Relaxed structures: I41/a CaMoO4(001) on Pnna GeAsSe(001)

2 cells of CaMoO4(001) on 1 of GeAsSe(001), with [100] along [100]; the film is strained by −2.2% and −2.3% in the plane and +2.0% along its normal. The learned potential PET-MAD placed the film on the substrate, for up to three pairs of terminations. DFT then relaxed up to 6 Å on each side of the interface, with the rest of the substrate held and the rest of the film rigid, and the same atoms of each slab alone.

The strained slab of I41/a CaMoO4(001) alone (14 Ca, 14 Mo and 56 O atoms), relaxed in r2SCAN+rVV10:
84
Lattice="5.0911 0 0 0 10.1889 0 0 0 33.6" pbc="T T F"
O 4.975 0.885 7.209
O 2.665 4.257 7.209
O 4.976 5.979 7.208
O 2.665 9.352 7.209
Mo 3.821 0.023 8.202
Ca 1.277 2.569 8.221
Mo 3.822 5.117 8.201
Ca 1.277 7.663 8.221
O 2.947 1.292 9.126
O 4.698 3.847 9.122
O 2.947 6.386 9.126
O 4.698 8.941 9.122
O 0.442 1.268 10.061
O 2.114 3.871 10.061
O 0.442 6.363 10.061
O 2.114 8.965 10.061
Mo 1.278 0.022 11.014
Ca 3.824 2.569 11.026
Mo 1.278 5.117 11.014
Ca 3.824 7.664 11.025
O 2.515 0.811 12.002
O 0.041 4.328 12.001
O 2.516 5.905 12.002
O 0.041 9.422 12.001
O 0.024 1.797 12.94
O 2.535 3.341 12.938
O 0.024 6.891 12.94
O 2.535 8.435 12.938
Ca 3.824 0.023 13.918
Mo 1.28 2.57 13.924
Ca 3.824 5.117 13.918
Mo 1.28 7.665 13.924
O 2.081 1.331 14.906
O 0.483 3.816 14.902
O 2.081 6.425 14.906
O 0.483 8.91 14.902
O 4.627 1.33 15.813
O 3.027 3.814 15.816
O 4.627 6.425 15.813
O 3.027 8.908 15.816
Ca 1.279 0.023 16.801
Mo 3.824 2.569 16.796
Ca 1.279 5.117 16.801
Mo 3.824 7.663 16.796
O 2.569 1.796 17.781
O 5.078 3.344 17.782
O 2.569 6.89 17.781
O 5.078 8.438 17.782
O 5.081 0.794 18.705
O 2.569 4.344 18.707
O 5.081 5.888 18.705
O 2.569 9.438 18.707
Mo 3.825 0.023 19.691
Ca 1.278 2.57 19.685
Mo 3.825 5.117 19.691
Ca 1.278 7.664 19.685
O 3.028 1.268 20.669
O 4.627 3.878 20.674
O 3.028 6.363 20.669
O 4.627 8.973 20.674
O 0.48 1.269 21.605
O 2.08 3.873 21.604
O 0.48 6.363 21.605
O 2.08 8.967 21.604
Mo 1.278 0.022 22.575
Ca 3.823 2.571 22.591
Mo 1.278 5.116 22.575
Ca 3.823 7.666 22.591
O 2.521 0.849 23.536
O 0.036 4.291 23.54
O 2.521 5.943 23.536
O 0.036 9.385 23.54
O 0.009 1.708 24.507
O 2.549 3.433 24.514
O 0.009 6.802 24.507
O 2.549 8.527 24.514
Ca 3.822 0.025 25.387
Mo 1.276 2.571 25.438
Ca 3.822 5.12 25.387
Mo 1.276 7.665 25.438
O 2.138 1.4 26.415
O 0.409 3.739 26.416
O 2.138 6.495 26.415
O 0.409 8.833 26.416
